Relaxed structures from a DFT study of Cl on O's site in amorphous In-Zn oxide (In:Zn = 1:3)

They can include metastable forms and reference structures, such as a clean host or a free molecule. Learned potentials proposed many of the starting structures, and made any amorphous part.

A periodic cell (ClIn18O80Zn54, charge +1), relaxed in r2SCAN:
153
Lattice="12.4634 0 0 0 12.4634 0 0 0 12.4634" pbc="T T T"
O 10.482 3.433 0.043
O 10.647 6.881 0.153
O 3.339 3.665 0.327
Zn 4.332 2.045 0.809
Zn 11.188 5.003 0.861
Zn 4.03 5.395 0.931
In 10.523 8.945 0.927
O 6.176 11.868 0.96
O 0.688 1.948 1.082
Zn 6.999 4.345 1.126
Zn 2.898 8.198 1.207
O 4.861 8.785 1.228
Zn 0.721 10.422 1.234
Zn 9.962 12.03 1.174
Zn 9.124 2.699 1.265
Zn 1.617 3.819 1.283
Zn 7.136 10.01 1.274
In 4.237 11.034 1.319
O 0.16 8.453 1.359
O 3.265 0.534 1.55
O 9.048 10.313 1.538
O 2.557 6.407 1.729
O 5.797 2.635 1.867
O 2.457 9.985 1.876
Zn 6.739 0.947 1.999
O 8.755 0.949 1.975
O 5.643 5.531 2.017
O 11.614 11.216 1.965
O 8.587 4.256 2.274
O 7.867 7.518 2.648
O 11.408 5.614 2.698
In 5.817 7.585 2.794
In 9.296 6.083 2.919
O 10.316 8.197 2.905
Zn 0.333 1.653 2.98
O 1.365 3.367 3.227
Zn 5.326 3.973 3.197
O 6.66 9.764 3.166
In 12.248 7.704 3.42
Zn 3.074 0.517 3.588
Zn 2.951 6.439 3.64
In 8.7 9.32 3.603
O 4.098 11.309 3.57
O 11.053 1.118 3.868
Zn 0.231 4.755 3.924
O 6.74 0.585 4.006
O 3.885 8.202 4.019
In 11.671 11.462 4.013
In 8.871 0.708 4.083
In 2.626 9.891 4.069
O 1.189 0.282 4.17
O 3.803 4.789 4.179
O 0.505 9.622 4.202
Zn 5.938 11.278 4.166
O 1.196 6.453 4.428
O 9.35 11.179 4.594
Zn 2.697 3.293 4.73
O 6.172 3.702 4.937
O 6.022 6.963 4.924
O 8.841 5.584 4.959
O 3.756 1.59 5.104
Zn 5.779 1.79 5.195
Zn 8.009 3.91 5.393
O 11.363 7.281 5.378
Zn 5.242 8.693 5.447
Zn 10.89 2.266 5.456
O 11.699 4.027 5.458
Zn 5.122 5.333 5.501
O 8.954 2.21 5.557
O 8.73 8.684 5.714
Zn 10.586 5.53 5.771
Zn 7.746 6.989 5.778
O 6.174 10.44 5.892
Zn 0.749 0.563 6.057
O 11.908 11.509 6.114
Zn 0.438 9.872 6.218
Zn 0.64 6.96 6.262
O 2.415 10.011 6.263
O 2.027 3.473 6.503
In 8.232 10.595 6.556
O 11.829 1.631 7.123
Zn 0.193 3.426 7.076
In 10.341 8.181 7.112
O 5.828 1.634 7.152
In 3.707 1.262 7.326
O 4.729 8.579 7.335
O 4.689 5.25 7.411
Zn 2.855 8.438 7.441
O 8.707 0.065 7.476
O 7.772 3.861 7.493
O 12.384 8.551 7.46
Zn 8.454 2.005 7.598
O 10.35 6.129 7.605
Zn 10.72 12.013 7.593
O 1.767 0.442 7.727
O 1.967 6.736 7.655
O 7.403 6.815 7.694
Zn 5.34 10.444 7.717
O 9.96 10.127 7.86
Zn 5.45 6.919 7.997
Zn 2.376 11.081 8.013
In 5.765 3.522 8.088
In 2.628 4.721 8.051
Zn 8.625 5.42 8.327
O 4.176 11.811 8.433
O 7.138 10.215 8.47
O 3.749 2.869 8.652
O 0.397 4.257 8.793
Zn 0.335 1.206 8.965
Zn 7.414 8.344 9.043
Zn 7.517 12.126 8.998
Zn 11.459 5.532 9.107
Zn 0.764 8.101 9.117
O 2.098 9.523 9.124
O 11.416 12.317 9.43
O 9.244 8.04 9.584
O 8.724 2.132 9.667
O 5.829 7.507 9.843
O 9.687 5.108 9.961
In 9.705 9.982 9.974
O 5.815 3.849 10.206
O 2.724 4.852 10.175
O 12.306 6.918 10.207
O 6.31 0.421 10.326
Zn 9.838 0.758 10.376
Zn 4.468 12.235 10.36
O 8.692 11.644 10.569
O 0.747 1.997 10.736
Zn 3.849 3.218 10.652
Zn 0.955 4.01 10.676
Zn 5.934 5.692 10.735
Zn 6.906 2.198 10.768
Zn 9.732 6.798 10.942
Zn 9.169 3.628 10.991
Zn 2.919 6.514 10.952
Zn 2.376 9.96 10.996
Zn 11.898 11.523 11.217
O 3.772 1.331 11.359
O 11.099 9.761 11.506
O 4.173 10.557 11.522
In 5.323 8.58 11.618
Zn 7.007 11.532 11.614
O 2.177 8.093 11.712
O 7.087 9.603 11.832
O 4.585 6.518 11.875
O 1.245 11.345 11.911
O 10.758 0.437 12.09
Zn 11.769 2.077 12.187
Cl 7.658 6.331 12.157
In 0.332 7.076 12.23
In 1.943 0.852 12.272
O 7.736 3.065 12.251
O 0.559 4.923 12.413

A periodic cell (ClIn18O80Zn54, charge +1), relaxed in HSE06:
153
Lattice="12.4634 0 0 0 12.4634 0 0 0 12.4634" pbc="T T T"
O 10.496 3.428 0.037
O 10.637 6.89 0.156
O 3.338 3.668 0.337
Zn 4.317 2.053 0.821
Zn 11.187 5.009 0.858
Zn 4.044 5.394 0.941
In 10.519 8.938 0.93
O 6.172 11.852 0.976
O 0.706 1.947 1.081
Zn 7.012 4.33 1.128
Zn 2.909 8.188 1.195
O 4.876 8.771 1.236
Zn 0.723 10.413 1.24
Zn 9.974 12.029 1.189
Zn 9.128 2.698 1.254
Zn 1.616 3.834 1.28
Zn 7.138 9.999 1.283
In 4.234 11.03 1.318
O 0.148 8.448 1.352
O 3.273 0.524 1.545
O 9.057 10.305 1.533
O 2.573 6.403 1.73
O 5.801 2.626 1.867
O 2.469 9.976 1.87
Zn 6.746 0.938 2.009
O 8.764 0.952 1.993
O 5.657 5.532 2.024
O 11.631 11.235 1.984
O 8.607 4.265 2.256
O 11.386 5.625 2.699
O 7.882 7.515 2.663
In 5.838 7.575 2.794
In 9.292 6.078 2.933
O 10.321 8.215 2.906
Zn 0.335 1.669 2.983
O 1.348 3.385 3.231
Zn 5.346 3.975 3.199
O 6.674 9.747 3.175
In 12.24 7.711 3.412
Zn 3.075 0.5 3.607
Zn 2.949 6.43 3.635
In 8.711 9.326 3.6
O 4.095 11.296 3.57
O 11.051 1.117 3.878
Zn 0.207 4.764 3.936
O 6.745 0.579 4.015
O 3.888 8.198 4.018
In 11.691 11.484 4.014
In 8.873 0.698 4.091
In 2.636 9.87 4.054
O 1.187 0.297 4.173
O 3.814 4.785 4.17
O 0.522 9.628 4.181
Zn 5.944 11.267 4.157
O 1.188 6.472 4.406
O 9.343 11.18 4.598
Zn 2.693 3.308 4.737
O 6.173 3.697 4.945
O 6.024 6.966 4.917
O 8.826 5.579 4.962
O 3.744 1.594 5.134
Zn 5.777 1.787 5.201
Zn 8.007 3.9 5.413
O 11.367 7.273 5.362
Zn 5.243 8.692 5.439
Zn 10.882 2.264 5.467
O 11.657 4.036 5.457
Zn 5.121 5.335 5.494
O 8.946 2.192 5.563
O 8.74 8.694 5.704
Zn 10.564 5.543 5.783
Zn 7.745 7.001 5.776
O 6.187 10.438 5.885
Zn 0.752 0.572 6.067
O 11.909 11.513 6.107
Zn 0.661 6.96 6.243
Zn 0.462 9.887 6.188
O 2.429 10.024 6.248
O 1.974 3.625 6.464
In 8.231 10.584 6.559
O 11.858 1.654 7.12
Zn 0.171 3.466 7.079
In 10.368 8.197 7.054
O 5.846 1.639 7.163
In 3.748 1.232 7.34
O 4.726 8.579 7.324
O 4.691 5.256 7.409
Zn 2.855 8.463 7.448
O 12.399 8.558 7.417
O 8.715 0.038 7.482
O 7.766 3.858 7.504
Zn 8.443 1.988 7.601
O 10.336 6.176 7.609
Zn 10.72 11.971 7.602
O 1.795 0.455 7.72
O 1.972 6.758 7.662
O 7.396 6.83 7.691
Zn 5.346 10.435 7.701
O 9.958 10.089 7.876
In 2.627 4.746 8.045
Zn 5.452 6.928 7.991
Zn 2.391 11.09 8.004
In 5.757 3.533 8.069
Zn 8.618 5.436 8.32
O 4.193 11.809 8.434
O 7.136 10.209 8.455
O 3.741 2.876 8.599
O 0.359 4.282 8.804
Zn 0.34 1.207 8.959
Zn 7.53 12.092 9.013
Zn 11.433 5.57 9.122
Zn 0.76 8.111 9.083
Zn 7.4 8.346 9.056
O 2.087 9.544 9.123
O 11.43 12.306 9.423
O 8.732 2.108 9.666
O 9.192 8.044 9.664
O 5.809 7.502 9.848
O 9.662 5.112 9.963
In 9.726 9.952 9.988
O 5.807 3.837 10.181
O 2.721 4.836 10.158
O 12.309 6.949 10.198
O 6.325 0.401 10.344
Zn 9.841 0.721 10.368
Zn 4.481 12.223 10.374
Zn 3.842 3.197 10.614
O 8.705 11.606 10.569
O 0.751 1.994 10.738
Zn 6.919 2.196 10.748
Zn 0.943 4.013 10.667
Zn 5.912 5.683 10.73
Zn 9.189 3.605 10.982
Zn 2.906 6.489 10.968
Zn 9.658 6.771 10.985
Zn 2.372 9.949 11.004
Zn 11.903 11.527 11.225
O 3.758 1.328 11.347
O 11.104 9.767 11.521
O 4.172 10.538 11.531
In 5.324 8.565 11.631
Zn 7.015 11.512 11.625
O 2.162 8.079 11.711
O 7.07 9.589 11.844
O 4.574 6.517 11.874
O 1.251 11.355 11.918
O 10.756 0.435 12.091
Zn 11.78 2.064 12.196
O 7.743 3.056 12.239
Cl 7.612 6.328 12.185
In 0.305 7.096 12.209
In 1.948 0.853 12.275
O 0.555 4.951 12.406

A periodic cell (In18O81Zn54), relaxed in r2SCAN:
153
Lattice="12.4634 0 0 0 12.4634 0 0 0 12.4634" pbc="T T T"
O 10.514 6.874 0.19
O 3.266 3.654 0.391
Zn 4.265 2.056 0.826
Zn 7.298 4.973 0.86
Zn 10.988 4.964 0.883
Zn 4.063 5.301 1.014
In 10.493 8.933 0.954
O 6.199 11.803 0.974
O 0.663 1.909 1.081
Zn 3.011 8.155 1.114
Zn 8.977 2.734 1.196
O 4.979 8.681 1.177
Zn 0.751 10.379 1.214
Zn 10.008 12.053 1.205
Zn 1.535 3.808 1.279
O 0.132 8.432 1.338
Zn 7.161 10.04 1.325
In 4.214 11.05 1.26
O 3.202 0.507 1.544
O 9.073 10.356 1.614
O 2.626 6.409 1.746
O 8.892 4.553 1.9
O 2.504 9.906 1.859
Zn 6.737 0.87 2.03
O 8.758 0.996 1.987
O 5.679 2.43 1.993
O 5.77 5.566 1.992
O 11.664 11.213 1.988
O 7.919 7.567 2.542
O 11.499 5.671 2.698
In 5.863 7.598 2.846
Zn 0.335 1.629 2.979
In 9.418 6.224 2.982
O 10.372 8.26 2.985
Zn 5.497 3.967 3.087
O 1.345 3.348 3.236
O 6.667 9.748 3.22
In 12.323 7.69 3.408
Zn 3.069 0.528 3.568
Zn 3.002 6.425 3.643
In 8.717 9.363 3.627
O 4.106 11.32 3.55
O 11.059 1.087 3.889
O 6.778 0.527 4.049
Zn 0.251 4.757 3.958
O 3.932 8.197 4.05
In 11.7 11.439 4.033
In 8.892 0.691 4.102
O 3.893 4.756 4.074
In 2.67 9.875 4.05
O 1.192 0.263 4.19
O 0.556 9.608 4.208
Zn 5.918 11.253 4.206
O 1.258 6.456 4.45
O 9.373 11.175 4.645
Zn 2.729 3.33 4.699
O 6.252 3.687 4.886
O 8.859 5.568 4.937
O 6.066 6.947 4.917
O 3.743 1.605 5.106
Zn 5.776 1.795 5.132
O 11.641 4.021 5.433
Zn 5.161 5.292 5.437
O 11.406 7.247 5.389
Zn 10.912 2.233 5.48
Zn 8.049 3.904 5.48
Zn 5.262 8.661 5.49
O 8.973 2.186 5.591
O 8.753 8.675 5.719
Zn 10.585 5.527 5.83
Zn 7.779 6.975 5.784
O 6.174 10.417 5.93
Zn 0.743 0.561 6.07
Zn 0.51 9.872 6.217
O 11.912 11.478 6.151
Zn 0.696 6.945 6.275
O 2.475 10.027 6.267
O 1.926 3.739 6.382
In 8.226 10.562 6.603
O 5.86 1.593 7.101
O 11.896 1.675 7.122
Zn 0.154 3.513 7.086
In 10.4 8.19 7.089
In 3.75 1.184 7.294
O 4.688 5.198 7.337
O 4.766 8.542 7.371
O 8.727 0.014 7.505
O 7.788 3.839 7.522
Zn 2.888 8.467 7.469
O 12.432 8.559 7.459
Zn 8.47 1.964 7.615
O 10.31 6.163 7.64
O 1.784 0.436 7.721
O 2.007 6.767 7.688
O 7.359 6.78 7.652
Zn 10.727 11.861 7.666
Zn 5.332 10.418 7.757
In 5.75 3.473 8.025
In 2.62 4.736 8.037
Zn 5.402 6.834 8.021
O 9.914 10.033 7.973
Zn 2.364 11.086 8.054
Zn 8.584 5.453 8.372
O 4.186 11.809 8.434
O 3.698 2.848 8.543
O 7.123 10.197 8.51
O 0.289 4.306 8.819
Zn 0.332 1.237 8.952
Zn 7.322 8.293 8.991
Zn 7.517 12.128 9.023
Zn 0.815 8.095 9.127
O 2.137 9.528 9.147
Zn 11.349 5.608 9.235
O 11.446 12.322 9.423
O 8.712 2.057 9.675
O 9.057 7.925 9.742
O 5.817 7.352 9.845
O 9.581 5.134 10.021
O 5.774 3.705 10.125
In 9.508 9.842 10.122
O 2.698 4.827 10.157
O 12.361 6.925 10.21
O 6.291 0.408 10.345
Zn 9.848 0.69 10.384
Zn 4.419 12.306 10.363
Zn 3.79 3.205 10.588
O 8.651 11.622 10.596
O 0.749 2 10.725
Zn 0.896 4.038 10.678
Zn 6.089 5.473 10.716
Zn 6.878 2.17 10.832
Zn 9.177 3.547 10.934
Zn 3.009 6.486 10.974
Zn 2.498 9.903 11.034
Zn 9.208 6.682 11.222
Zn 11.884 11.442 11.172
O 3.726 1.403 11.352
O 11.03 9.733 11.534
O 4.081 10.823 11.595
Zn 6.908 11.446 11.588
O 2.184 8.033 11.707
O 4.651 6.24 11.879
O 7.408 6.315 11.914
In 5.952 7.952 11.892
O 7.245 9.544 11.874
O 1.211 11.292 11.904
O 10.773 0.375 12.083
Zn 11.767 2.031 12.168
O 7.652 3.221 12.229
In 0.261 7.04 12.23
In 1.916 0.802 12.255
O 10.449 3.341 12.436
O 0.455 4.905 12.431
